Relaxed structures from a DFT study of interstitial H at the Σ9 (221)[1-10] symmetric tilt grain boundary in CsCl-type RuAl

They can include metastable forms and reference structures, such as a clean host or a free molecule. Learned potentials proposed many of the starting structures, and made any amorphous part.

A periodic cell (Al72HRu72), relaxed in r2SCAN with the first 21 atoms held:
145
Lattice="6.328 6.328 0 -6.328 6.328 0 0 0 24.4298" pbc="T T T"
Al 0 2.816 0
Ru -2.109 4.213 0
Ru 2.109 4.213 0
Al -4.219 5.723 0
Al 0 5.723 0
Al 4.219 5.723 0
Al -2.109 9.144 0
Al 2.109 9.144 0
Ru 0 10.541 0
Ru -4.219 7.875 1.265
Ru 0 7.875 1.265
Ru 4.219 7.875 1.265
Al -2.109 6.27 1.67
Al 2.109 6.27 1.67
Al 0 12.598 1.67
Al -2.109 6.27 22.76
Al 2.109 6.27 22.76
Al 0 12.598 22.76
Ru -4.219 7.875 23.165
Ru 0 7.875 23.165
Ru 4.219 7.875 23.165
Ru -4.22 4.904 2.186
Ru -0.001 4.905 2.184
Ru 4.217 4.904 2.186
Al -2.111 3.623 2.647
Al 2.108 3.622 2.647
Al -0.002 9.949 2.648
Ru -0.002 2.116 2.933
Ru -2.111 8.444 2.936
Ru 2.108 8.444 2.935
Al -4.223 7.008 3.676
Al -0.004 7.007 3.676
Al 4.215 7.007 3.679
Ru -2.114 5.635 4.159
Ru 2.106 5.635 4.159
Ru -0.004 11.961 4.159
Al -0.005 4.191 4.631
Al -2.114 10.518 4.641
Al 2.104 10.516 4.64
Ru -2.115 2.814 5.083
Ru 2.104 2.814 5.083
Ru -0.006 9.139 5.085
Al -0.006 1.443 5.543
Al 2.104 7.769 5.55
Al -2.116 7.77 5.552
Ru -4.227 6.324 6.099
Ru -0.007 6.324 6.1
Ru 4.214 6.323 6.105
Al -0.007 11.199 6.65
Al -2.121 4.881 6.653
Al 2.106 4.878 6.651
Ru -0.008 3.512 7.095
Ru -2.116 9.832 7.115
Ru 2.102 9.828 7.115
Al -2.12 2.131 7.559
Al 2.099 2.131 7.556
Al -0.009 8.454 7.564
Ru -0.012 0.681 8.037
Ru 2.103 7.011 8.048
Ru -2.128 7.016 8.053
Al -4.238 5.626 8.518
Al -0.016 5.644 8.523
Al 4.213 5.636 8.538
Ru 2.095 4.213 9.242
Ru -0.012 10.528 9.249
Ru -2.123 4.213 9.26
Al -0.043 2.713 9.49
Al -2.118 9.033 9.558
Al 2.101 9.029 9.556
Ru -4.23 7.731 10.012
Ru -0.004 7.746 10.024
Ru 4.218 7.749 10.022
Al 6.308 6.345 10.537
Al -2.094 6.378 10.547
Al 2.106 6.385 10.542
Ru -4.204 4.771 10.944
Ru 0.01 4.787 10.943
H 1.258 2.632 11.012
Ru 4.175 4.769 10.958
Al 0.004 9.841 12.11
Ru 0.044 2.12 12.193
Al -2.093 3.504 12.204
Al -4.189 6.899 12.213
Al 0.006 6.947 12.217
Al 4.216 6.933 12.21
Ru 2.114 8.445 12.218
Ru -2.115 8.451 12.21
Al 2.146 3.529 12.729
Ru -4.213 4.766 13.492
Ru -0.034 4.812 13.474
Ru 4.297 4.804 13.489
Al 0.023 0.075 13.889
Al -2.103 6.395 13.891
Al 2.123 6.365 13.906
Ru -4.205 7.745 14.401
Ru 0.007 7.761 14.41
Ru 4.242 7.766 14.395
Al 0.034 2.736 14.869
Al 2.124 9.024 14.874
Al -2.114 9.054 14.875
Ru -2.104 4.214 15.164
Ru 0.021 10.542 15.161
Ru 2.126 4.238 15.259
Al -4.206 5.645 15.906
Al 0.01 5.654 15.9
Al 4.233 5.66 15.904
Ru 0.014 0.704 16.381
Ru -2.099 7.029 16.385
Ru 2.121 7.03 16.393
Al -2.096 2.142 16.862
Al 2.12 2.14 16.866
Al 0.008 8.471 16.867
Ru 0.008 3.517 17.318
Ru -2.098 9.847 17.32
Ru 2.119 9.845 17.317
Al -2.099 4.887 17.774
Al 2.118 4.895 17.803
Al 0.009 11.217 17.773
Ru -4.211 6.334 18.329
Ru 0.004 6.335 18.329
Ru 4.231 6.337 18.33
Al 0.008 1.452 18.88
Al -2.102 7.78 18.881
Al 2.116 7.778 18.886
Ru -2.104 2.821 19.344
Ru 2.117 2.817 19.348
Ru 0.009 9.15 19.345
Al 0.006 4.196 19.789
Al -2.103 10.525 19.791
Al 2.115 10.525 19.79
Ru -2.104 5.639 20.269
Ru 2.114 5.64 20.276
Ru 0.005 11.967 20.269
Al -4.213 7.012 20.753
Al 0.004 7.014 20.752
Al 4.225 7.014 20.753
Ru 0.005 2.119 21.494
Ru -2.105 8.447 21.494
Ru 2.113 8.448 21.497
Al -2.106 3.624 21.782
Al 2.113 3.624 21.783
Al 0.003 9.953 21.782
Ru -4.216 4.906 22.244
Ru 0.002 4.906 22.243
Ru 4.222 4.906 22.244

A periodic cell (Al72HRu72), relaxed in r2SCAN with the first 21 atoms held:
145
Lattice="6.328 6.328 0 -6.328 6.328 0 0 0 24.4298" pbc="T T T"
Al 0 2.816 0
Ru -2.109 4.213 0
Ru 2.109 4.213 0
Al -4.219 5.723 0
Al 0 5.723 0
Al 4.219 5.723 0
Al -2.109 9.144 0
Al 2.109 9.144 0
Ru 0 10.541 0
Ru -4.219 7.875 1.265
Ru 0 7.875 1.265
Ru 4.219 7.875 1.265
Al -2.109 6.27 1.67
Al 2.109 6.27 1.67
Al 0 12.598 1.67
Al -2.109 6.27 22.76
Al 2.109 6.27 22.76
Al 0 12.598 22.76
Ru -4.219 7.875 23.165
Ru 0 7.875 23.165
Ru 4.219 7.875 23.165
Ru -4.216 4.907 2.187
Ru 0.003 4.907 2.186
Ru 4.222 4.907 2.186
Al -2.105 3.624 2.646
Al 2.114 3.625 2.647
Al 0.005 9.952 2.648
Ru 0.007 2.12 2.936
Ru -2.104 8.448 2.934
Ru 2.115 8.448 2.936
Al -4.213 7.014 3.679
Al 0.007 7.014 3.677
Al 4.225 7.011 3.677
Ru -2.103 5.641 4.153
Ru 2.115 5.64 4.161
Ru 0.006 11.968 4.161
Al 0.006 4.197 4.639
Al -2.103 10.526 4.64
Al 2.116 10.525 4.641
Ru -2.102 2.818 5.082
Ru 2.118 2.823 5.085
Ru 0.005 9.15 5.086
Al 0.008 1.452 5.55
Al -2.102 7.777 5.545
Al 2.117 7.78 5.55
Ru -4.214 6.335 6.101
Ru 0.012 6.336 6.099
Ru 4.227 6.333 6.101
Al -2.101 4.895 6.627
Al 2.119 4.889 6.657
Al 0.01 11.215 6.656
Ru 0.012 3.518 7.111
Ru -2.099 9.843 7.113
Ru 2.118 9.843 7.112
Al -2.098 2.139 7.563
Al 2.117 2.141 7.563
Al 0.013 8.468 7.567
Ru 0.009 0.699 8.046
Ru -2.098 7.029 8.038
Ru 2.123 7.031 8.05
Al 4.23 5.644 8.524
Al -4.209 5.653 8.53
Al 0.014 5.66 8.525
Ru -2.093 4.236 9.171
Ru 2.128 4.212 9.268
Ru 0.004 10.54 9.264
Al -0.006 2.725 9.555
Al -2.096 9.024 9.557
Al 2.142 9.063 9.562
Ru 4.232 7.744 10.029
Ru -4.212 7.76 10.021
Ru 0.023 7.765 10.035
Al 0.006 0.066 10.54
Al -2.097 6.365 10.524
Al 2.132 6.401 10.541
Ru 0.078 4.803 10.941
Ru 4.228 4.766 10.94
Ru -4.252 4.812 10.957
Al -2.074 3.527 11.702
Ru -0.006 2.125 12.22
Al -4.214 6.948 12.213
Al -0.003 6.933 12.219
Al 4.247 6.9 12.217
Ru -2.105 8.446 12.213
Ru 2.152 8.448 12.237
Al 0.016 9.832 12.232
Al 2.113 3.515 12.313
H 3.365 8.965 13.421
Ru -4.213 4.787 13.488
Ru -0.046 4.769 13.473
Ru 4.228 4.774 13.488
Al 0.014 0.053 13.884
Al 2.087 6.349 13.895
Al -2.114 6.386 13.889
Ru -4.223 7.749 14.406
Ru 4.205 7.733 14.417
Ru -0.003 7.751 14.407
Al -0.009 2.705 14.873
Al -2.119 9.03 14.875
Al 2.065 9.042 14.942
Ru -2.123 4.216 15.188
Ru 2.096 4.203 15.178
Ru -0.015 10.543 15.169
Al -4.235 5.645 15.906
Al -0.007 5.638 15.893
Al 4.198 5.629 15.912
Ru -0.019 0.69 16.378
Ru -2.116 7.013 16.383
Ru 2.096 7.011 16.395
Al -2.121 2.133 16.873
Al 2.099 2.128 16.866
Al -0.012 8.462 16.87
Ru -0.009 3.507 17.315
Ru -2.119 9.831 17.316
Ru 2.099 9.843 17.335
Al -2.114 4.879 17.779
Al 2.101 4.872 17.78
Al -0.013 11.21 17.776
Ru -4.227 6.325 18.33
Ru -0.006 6.324 18.326
Ru 4.209 6.325 18.332
Al -0.007 1.443 18.879
Al -2.116 7.77 18.881
Al 2.102 7.772 18.888
Ru -2.115 2.813 19.347
Ru 2.103 2.812 19.345
Ru -0.007 9.142 19.346
Al -0.006 4.19 19.789
Al -2.116 10.515 19.79
Al 2.103 10.519 19.799
Ru -2.114 5.635 20.271
Ru 2.103 5.633 20.27
Ru -0.007 11.962 20.27
Al -4.224 7.008 20.753
Al -0.005 7.008 20.751
Al 4.213 7.008 20.754
Ru -0.004 2.116 21.495
Ru -2.113 8.444 21.495
Ru 2.105 8.444 21.497
Al -2.113 3.622 21.783
Al 2.105 3.622 21.782
Al -0.004 9.951 21.783
Ru -4.221 4.904 22.246
Ru -0.002 4.904 22.244
Ru 4.216 4.904 22.244

A periodic cell (Al72HRu72), relaxed in r2SCAN with the first 21 atoms held:
145
Lattice="6.328 6.328 0 -6.328 6.328 0 0 0 24.4298" pbc="T T T"
Al 0 2.816 0
Ru -2.109 4.213 0
Ru 2.109 4.213 0
Al -4.219 5.723 0
Al 0 5.723 0
Al 4.219 5.723 0
Al -2.109 9.144 0
Al 2.109 9.144 0
Ru 0 10.541 0
Ru -4.219 7.875 1.265
Ru 0 7.875 1.265
Ru 4.219 7.875 1.265
Al -2.109 6.27 1.67
Al 2.109 6.27 1.67
Al 0 12.598 1.67
Al -2.109 6.27 22.76
Al 2.109 6.27 22.76
Al 0 12.598 22.76
Ru -4.219 7.875 23.165
Ru 0 7.875 23.165
Ru 4.219 7.875 23.165
Ru -4.218 4.905 2.186
Ru 0 4.905 2.186
Ru 4.219 4.906 2.186
Al -2.108 3.623 2.647
Al 2.11 3.624 2.646
Al 0.002 9.952 2.647
Ru 0.001 2.118 2.935
Ru -2.108 8.447 2.932
Ru 2.111 8.445 2.935
Al -4.218 7.01 3.677
Al 0.001 7.011 3.677
Al 4.219 7.009 3.678
Ru -2.109 5.636 4.158
Ru 2.109 5.637 4.16
Ru 0.001 11.965 4.16
Al -0.001 4.192 4.64
Al -2.109 10.522 4.639
Al 2.11 10.52 4.64
Ru -2.11 2.815 5.083
Ru 2.108 2.819 5.083
Ru 0.001 9.147 5.083
Al 0 1.446 5.548
Al -2.11 7.781 5.529
Al 2.109 7.774 5.549
Ru -4.219 6.328 6.1
Ru 0 6.328 6.1
Ru 4.219 6.326 6.103
Al -2.109 4.874 6.646
Al 2.109 4.88 6.655
Al 0.001 11.208 6.655
Ru 0 3.508 7.114
Ru -2.109 9.839 7.112
Ru 2.11 9.836 7.114
Al -2.109 2.127 7.561
Al 2.105 2.137 7.561
Al 0.004 8.465 7.561
Ru 0.001 0.69 8.045
Ru -2.109 7.028 8.008
Ru 2.108 7.018 8.045
Al -4.219 5.643 8.525
Al -0.001 5.644 8.525
Al 4.218 5.643 8.53
Ru -2.11 4.191 9.234
Ru 2.107 4.206 9.268
Ru -0.001 10.534 9.266
Al -2.11 9.035 9.544
Al -0.005 2.704 9.559
Al 2.111 9.033 9.56
Ru 4.218 7.747 10.027
Ru -4.22 7.753 10.023
Ru 0.001 7.753 10.024
Al -2.109 6.364 10.408
Al -0.005 0.052 10.536
Al 2.114 6.381 10.537
Ru -4.218 4.783 10.945
Ru 0.005 4.782 10.944
Ru 4.219 4.769 10.95
Ru -0.007 2.117 12.215
Al -2.11 3.53 12.218
Al 2.103 3.52 12.222
H -2.11 6.811 12.215
Al -4.261 6.924 12.215
Al 0.041 6.924 12.215
Al 4.218 6.926 12.215
Ru -2.11 8.429 12.216
Ru 2.114 8.445 12.216
Al 0.005 9.848 12.207
Ru -4.223 4.783 13.486
Ru 0.002 4.784 13.486
Ru 4.219 4.769 13.481
Al -0.006 0.055 13.894
Al 2.114 6.382 13.894
Al -2.11 6.366 14.023
Ru 4.218 7.748 14.403
Ru -4.22 7.756 14.407
Ru 0 7.755 14.407
Al -0.005 2.706 14.872
Al -2.11 9.036 14.887
Al 2.112 9.034 14.872
Ru -2.11 4.194 15.195
Ru 2.108 4.208 15.162
Ru 0 10.536 15.161
Al -4.219 5.645 15.905
Al -0.001 5.645 15.905
Al 4.218 5.644 15.9
Ru 0.001 0.692 16.386
Ru -2.11 7.03 16.423
Ru 2.108 7.019 16.386
Al -2.11 2.129 16.868
Al 2.104 2.139 16.869
Al 0.004 8.467 16.869
Ru -0.001 3.51 17.316
Ru -2.11 9.841 17.318
Ru 2.108 9.838 17.316
Al -2.11 4.875 17.784
Al 2.107 4.881 17.775
Al 0 11.209 17.774
Ru -4.22 6.329 18.33
Ru 0 6.329 18.33
Ru 4.218 6.327 18.327
Al 0 1.447 18.882
Al -2.11 7.782 18.901
Al 2.109 7.775 18.882
Ru -2.11 2.814 19.346
Ru 2.108 2.818 19.346
Ru 0.001 9.146 19.346
Al -0.002 4.192 19.79
Al -2.11 10.522 19.791
Al 2.11 10.52 19.79
Ru -2.11 5.636 20.272
Ru 2.108 5.636 20.27
Ru 0 11.964 20.27
Al -4.22 7.011 20.753
Al 0 7.011 20.753
Al 4.218 7.01 20.752
Ru -0.001 2.117 21.496
Ru -2.11 8.447 21.499
Ru 2.109 8.445 21.496
Al -2.11 3.623 21.782
Al 2.108 3.624 21.783
Al 0 9.952 21.783
Ru -4.219 4.905 22.244
Ru 0 4.905 22.244
Ru 4.218 4.906 22.244

A slab (Al72HRu72, net moment 8.3 μB), relaxed in r2SCAN with the first 21 atoms held:
145
Lattice="6.328 6.328 0 -6.328 6.328 0 0 0 36.23" pbc="T T F"
Al -2.109 6.254 15.664
Al 2.109 6.254 15.664
Al 0 12.582 15.664
Ru -4.219 7.867 16.067
Ru 0 7.867 16.067
Ru 4.219 7.867 16.067
Ru -2.109 4.2 17.331
Ru 2.109 4.2 17.331
Al -4.219 5.71 17.33
Al 0 5.71 17.33
Al 4.219 5.71 17.33
Ru 0 10.528 17.331
Al 0 2.807 17.37
Al -2.109 9.135 17.37
Al 2.109 9.135 17.37
Ru -4.219 7.859 18.601
Ru 0 7.859 18.601
Ru 4.219 7.859 18.601
Al -2.109 6.256 18.995
Al 2.109 6.256 18.995
Al 0 12.584 18.995
Ru -4.22 4.966 6.488
Ru -0.002 4.965 6.488
Ru 4.216 4.965 6.488
Al -0.002 0.101 6.808
Al -2.111 6.43 6.808
Al 2.107 6.43 6.808
Ru -4.221 7.698 7.258
Ru -0.002 7.698 7.258
Ru 4.217 7.698 7.258
Al -0.002 2.719 7.772
Al -2.111 9.047 7.772
Al 2.107 9.047 7.772
Ru -2.112 4.198 8.024
Ru 2.107 4.197 8.024
Ru -0.002 10.525 8.024
Al -4.22 5.649 8.837
Al -0.002 5.649 8.837
Al 4.217 5.649 8.837
Ru -0.001 0.683 9.278
Ru -2.111 7.011 9.278
Ru 2.108 7.011 9.278
Al 2.108 2.109 9.739
Al -0.001 8.437 9.739
Al 4.217 8.437 9.739
Ru -0.001 3.494 10.201
Ru -2.111 9.822 10.201
Ru 2.108 9.822 10.201
Al -2.11 4.873 10.67
Al 2.108 4.873 10.669
Al -0.001 11.201 10.67
Ru -4.219 6.319 11.228
Ru 0 6.318 11.228
Ru 4.218 6.319 11.228
Al -0.001 1.435 11.774
Al -2.11 7.763 11.774
Al 2.109 7.763 11.774
Ru -2.11 2.812 12.232
Ru 2.108 2.812 12.232
Ru -0.001 9.14 12.232
Al -0.001 4.18 12.684
Al -2.111 10.508 12.684
Al 2.108 10.508 12.684
Ru -2.111 5.631 13.167
Ru 2.108 5.631 13.167
Ru -0.001 11.959 13.167
Al -4.219 7.009 13.649
Al -0.001 7.009 13.649
Al 4.218 7.009 13.649
Ru 0 2.11 14.4
Ru -2.109 8.437 14.4
Ru 2.11 8.438 14.4
Al -2.109 3.613 14.674
Al 2.11 3.612 14.673
Al 0 9.94 14.674
Ru -4.219 4.896 15.14
Ru 0 4.896 15.14
Ru 4.219 4.896 15.14
Ru -4.219 4.889 19.518
Ru -0.001 4.89 19.518
Ru 4.218 4.89 19.518
Al -2.109 3.607 19.983
Al 2.109 3.607 19.982
Al -0.001 9.935 19.982
Ru -0.001 2.097 20.279
Ru -2.11 8.425 20.279
Ru 2.108 8.425 20.278
Al -4.219 6.987 21.028
Al -0.002 6.988 21.029
Al 4.217 6.989 21.03
Ru -2.111 5.623 21.49
Ru 2.107 5.624 21.488
Ru -0.002 11.951 21.489
Al -0.001 4.186 21.974
Al -2.111 10.516 21.977
Al 2.108 10.515 21.976
Ru -2.11 2.799 22.424
Ru 2.108 2.796 22.42
Ru -0.002 9.125 22.42
Al -0.002 1.426 22.899
Al -2.11 7.754 22.902
Al 2.107 7.756 22.896
Ru -4.22 6.32 23.476
Ru -0.003 6.32 23.475
Ru 4.216 6.323 23.479
Al 2.108 4.881 23.95
Al -2.111 4.883 23.959
Al -0.003 11.209 23.955
Ru -0.001 3.505 24.441
Ru -2.111 9.832 24.444
Ru 2.106 9.833 24.444
Al -2.11 2.123 24.922
Al 2.109 2.121 24.914
Al -0.004 8.45 24.914
Ru 0 0.678 25.411
Ru -2.11 7.009 25.417
Ru 2.106 7.01 25.404
Al -4.219 5.584 25.969
Al -0.003 5.59 25.97
Al 4.218 5.585 25.962
Ru 2.107 4.221 26.44
Ru -2.108 4.216 26.452
Ru -0.004 10.546 26.453
Al -0.003 2.784 26.902
Al -2.117 9.126 26.915
Al 2.114 9.107 26.902
Ru -4.22 7.708 27.358
Ru -0.009 7.72 27.363
Ru 4.222 7.693 27.368
Al -6.319 6.319 27.911
Al -2.109 6.337 27.918
Al 2.096 6.332 27.89
Ru -4.207 4.878 28.479
Ru -0.003 4.896 28.485
Ru 4.204 4.911 28.544
Al -2.102 3.456 28.876
Al 2.091 3.478 28.855
Al 0.019 9.816 28.874
Ru 0.014 2.104 29.37
Ru 2.111 8.423 29.372
Ru -2.124 8.484 29.391
Al -4.202 7.061 29.729
Al -0.028 7.095 29.733
Al 4.24 7.085 29.759
H -1.687 10.245 29.939

A slab (Al72HRu72, net moment 8.3 μB), relaxed in r2SCAN with the first 21 atoms held:
145
Lattice="6.328 6.328 0 -6.328 6.328 0 0 0 36.23" pbc="T T F"
Al -2.109 6.254 15.664
Al 2.109 6.254 15.664
Al 0 12.582 15.664
Ru -4.219 7.867 16.067
Ru 0 7.867 16.067
Ru 4.219 7.867 16.067
Ru -2.109 4.2 17.331
Ru 2.109 4.2 17.331
Al -4.219 5.71 17.33
Al 0 5.71 17.33
Al 4.219 5.71 17.33
Ru 0 10.528 17.331
Al 0 2.807 17.37
Al -2.109 9.135 17.37
Al 2.109 9.135 17.37
Ru -4.219 7.859 18.601
Ru 0 7.859 18.601
Ru 4.219 7.859 18.601
Al -2.109 6.256 18.995
Al 2.109 6.256 18.995
Al 0 12.584 18.995
Ru -4.22 4.968 6.488
Ru -0.001 4.967 6.489
Ru 4.218 4.967 6.489
Al -0.001 0.103 6.807
Al -2.11 6.431 6.807
Al 2.108 6.431 6.807
Ru -4.22 7.698 7.258
Ru -0.001 7.699 7.258
Ru 4.218 7.699 7.258
Al -0.001 2.72 7.772
Al -2.11 9.048 7.772
Al 2.108 9.049 7.772
Ru -2.11 4.199 8.023
Ru 2.108 4.199 8.023
Ru -0.002 10.527 8.023
Al -4.22 5.65 8.837
Al -0.001 5.65 8.838
Al 4.218 5.65 8.838
Ru 0 0.684 9.278
Ru -2.11 7.012 9.278
Ru 2.109 7.012 9.278
Al -2.11 2.11 9.739
Al 2.109 2.11 9.739
Al -0.001 8.437 9.739
Ru 0 3.495 10.201
Ru -2.11 9.822 10.201
Ru 2.109 9.822 10.201
Al -2.11 4.874 10.669
Al 2.109 4.874 10.669
Al 0 11.201 10.669
Ru -4.218 6.319 11.228
Ru 0 6.319 11.228
Ru 4.219 6.319 11.228
Al 0 1.436 11.774
Al -2.109 7.764 11.774
Al 2.109 7.763 11.774
Ru -2.11 2.812 12.232
Ru 2.109 2.812 12.232
Ru 0 9.14 12.232
Al -0.001 4.181 12.684
Al -2.11 10.508 12.684
Al 2.109 10.509 12.684
Ru -2.11 5.631 13.167
Ru 2.108 5.631 13.167
Ru -0.001 11.959 13.167
Al -4.219 7.009 13.649
Al 0 7.009 13.649
Al 4.218 7.009 13.649
Ru 0.001 2.11 14.4
Ru -2.109 8.438 14.4
Ru 2.11 8.438 14.4
Al -2.109 3.613 14.673
Al 2.11 3.613 14.674
Al 0.001 9.941 14.673
Ru -4.218 4.896 15.14
Ru 0 4.896 15.14
Ru 4.219 4.896 15.14
Ru -4.219 4.889 19.518
Ru 0 4.89 19.518
Ru 4.218 4.889 19.518
Al -2.11 3.607 19.982
Al 2.109 3.606 19.983
Al 0 9.936 19.982
Ru -0.001 2.097 20.281
Ru -2.109 8.424 20.279
Ru 2.109 8.425 20.279
Al -4.22 6.988 21.028
Al 0 6.987 21.03
Al 4.219 6.987 21.028
Ru -2.111 5.624 21.487
Ru 2.109 5.624 21.488
Ru -0.001 11.951 21.491
Al -0.001 4.189 21.975
Al -2.11 10.514 21.975
Al 2.109 10.514 21.974
Ru -2.11 2.795 22.421
Ru 2.109 2.796 22.421
Ru 0 9.126 22.419
Al -0.001 1.426 22.904
Al -2.109 7.754 22.9
Al 2.108 7.753 22.902
Ru -4.221 6.32 23.476
Ru 0 6.323 23.479
Ru 4.219 6.32 23.476
Al -2.11 4.885 23.947
Al 2.109 4.884 23.949
Al -0.001 11.209 23.958
Ru -0.001 3.507 24.44
Ru -2.111 9.835 24.443
Ru 2.11 9.835 24.442
Al -2.109 2.116 24.918
Al 2.108 2.117 24.918
Al 0.001 8.452 24.915
Ru 0 0.678 25.421
Ru -2.108 7.01 25.413
Ru 2.11 7.006 25.417
Al -4.22 5.591 25.974
Al -0.001 5.589 25.974
Al 4.221 5.588 25.975
Ru -2.113 4.217 26.428
Ru 2.109 4.216 26.434
Ru 0.002 10.544 26.451
Al 0 2.796 26.892
Al -2.113 9.112 26.902
Al 2.113 9.11 26.901
Ru -4.226 7.712 27.376
Ru 0.001 7.718 27.363
Ru 4.223 7.71 27.374
Al 0 0 27.923
Al -2.115 6.324 27.899
Al 2.11 6.316 27.912
Ru -4.215 4.886 28.492
Ru -0.014 4.89 28.489
Ru 4.222 4.883 28.491
Al -2.116 3.488 28.856
Al 2.109 3.492 28.862
Al 0.004 9.817 28.891
Ru -0.003 2.152 29.426
Ru -2.127 8.431 29.367
Ru 2.129 8.434 29.37
Al 0.002 7.101 29.734
Al 4.268 7.075 29.749
Al -4.274 7.089 29.752
H 0.325 1.011 30.621

A slab (Al72HRu72, net moment 8.3 μB), relaxed in r2SCAN with the first 21 atoms held:
145
Lattice="6.328 6.328 0 -6.328 6.328 0 0 0 36.23" pbc="T T F"
Al -2.109 6.254 15.664
Al 2.109 6.254 15.664
Al 0 12.582 15.664
Ru -4.219 7.867 16.067
Ru 0 7.867 16.067
Ru 4.219 7.867 16.067
Ru -2.109 4.2 17.331
Ru 2.109 4.2 17.331
Al -4.219 5.71 17.33
Al 0 5.71 17.33
Al 4.219 5.71 17.33
Ru 0 10.528 17.331
Al 0 2.807 17.37
Al -2.109 9.135 17.37
Al 2.109 9.135 17.37
Ru -4.219 7.859 18.601
Ru 0 7.859 18.601
Ru 4.219 7.859 18.601
Al -2.109 6.256 18.995
Al 2.109 6.256 18.995
Al 0 12.584 18.995
Ru -4.22 4.966 6.489
Ru -0.001 4.966 6.489
Ru 4.217 4.966 6.489
Al -0.001 0.102 6.808
Al -2.111 6.43 6.808
Al 2.108 6.43 6.808
Ru -4.22 7.698 7.259
Ru -0.001 7.698 7.259
Ru 4.217 7.698 7.259
Al -0.002 2.719 7.773
Al -2.111 9.047 7.773
Al 2.108 9.047 7.773
Ru -2.111 4.198 8.024
Ru 2.108 4.198 8.024
Ru -0.002 10.526 8.024
Al -4.22 5.649 8.838
Al -0.001 5.649 8.838
Al 4.217 5.649 8.838
Ru -0.001 0.683 9.279
Ru -2.11 7.011 9.279
Ru 2.108 7.011 9.279
Al 2.108 2.109 9.739
Al -0.001 8.437 9.739
Al 4.218 8.437 9.739
Ru -0.001 3.494 10.201
Ru -2.11 9.822 10.201
Ru 2.108 9.822 10.201
Al -2.11 4.873 10.67
Al 2.109 4.873 10.67
Al -0.001 11.201 10.67
Ru -4.219 6.319 11.229
Ru 0 6.319 11.229
Ru 4.219 6.319 11.229
Al 0 1.435 11.774
Al -2.11 7.763 11.774
Al 2.109 7.763 11.774
Ru -2.11 2.812 12.232
Ru 2.109 2.812 12.232
Ru -0.001 9.14 12.232
Al -0.001 4.18 12.684
Al -2.11 10.508 12.684
Al 2.108 10.508 12.684
Ru -2.11 5.631 13.167
Ru 2.108 5.631 13.167
Ru -0.001 11.959 13.167
Al -4.219 7.009 13.649
Al 0 7.009 13.649
Al 4.218 7.009 13.649
Ru 0 2.11 14.401
Ru -2.109 8.437 14.4
Ru 2.11 8.438 14.401
Al -2.109 3.613 14.674
Al 2.11 3.612 14.674
Al 0.001 9.94 14.674
Ru -4.218 4.896 15.141
Ru 0 4.896 15.14
Ru 4.219 4.896 15.141
Ru -4.219 4.89 19.517
Ru 0 4.89 19.517
Ru 4.218 4.89 19.519
Al -2.11 3.607 19.983
Al 2.109 3.607 19.982
Al 0 9.935 19.982
Ru 0 2.097 20.279
Ru -2.11 8.425 20.279
Ru 2.108 8.425 20.278
Al -4.22 6.989 21.029
Al 0 6.988 21.029
Al 4.218 6.987 21.029
Ru -2.11 5.625 21.488
Ru 2.108 5.622 21.49
Ru -0.001 11.95 21.49
Al -0.002 4.188 21.973
Al -2.11 10.514 21.978
Al 2.11 10.516 21.973
Ru -2.11 2.796 22.422
Ru 2.107 2.798 22.422
Ru 0.001 9.126 22.421
Al 0 1.426 22.898
Al -2.11 7.756 22.897
Al 2.109 7.754 22.898
Ru -4.22 6.321 23.476
Ru 0 6.321 23.476
Ru 4.218 6.32 23.479
Al -2.11 4.883 23.951
Al 2.11 4.881 23.959
Al -0.001 11.209 23.959
Ru -0.001 3.507 24.439
Ru -2.109 9.829 24.444
Ru 2.11 9.835 24.439
Al -2.109 2.12 24.922
Al 2.109 2.123 24.916
Al 0 8.451 24.916
Ru 0.002 0.683 25.409
Ru -2.109 7.011 25.408
Ru 2.108 7.011 25.409
Al -4.222 5.59 25.971
Al 0.003 5.589 25.971
Al 4.218 5.593 25.964
Ru -2.11 4.216 26.438
Ru 2.115 4.215 26.454
Ru -0.006 10.543 26.454
Al -0.003 2.789 26.896
Al -2.11 9.11 26.929
Al 2.111 9.117 26.897
Ru -4.222 7.718 27.363
Ru 0.002 7.717 27.362
Ru 4.218 7.7 27.378
Al -6.326 6.327 27.904
Al -2.11 6.33 27.891
Al 2.106 6.327 27.905
Ru -4.213 4.902 28.485
Ru -0.008 4.901 28.484
Ru 4.219 4.883 28.534
Al -2.11 3.474 28.862
Al 2.128 3.491 28.894
Al -0.019 9.817 28.892
Ru -0.006 2.134 29.357
Ru -2.109 8.375 29.388
Ru 2.114 8.462 29.358
Al -4.27 7.085 29.745
Al 0.051 7.082 29.745
Al 4.218 7.062 29.762
H 4.208 5.223 30.192
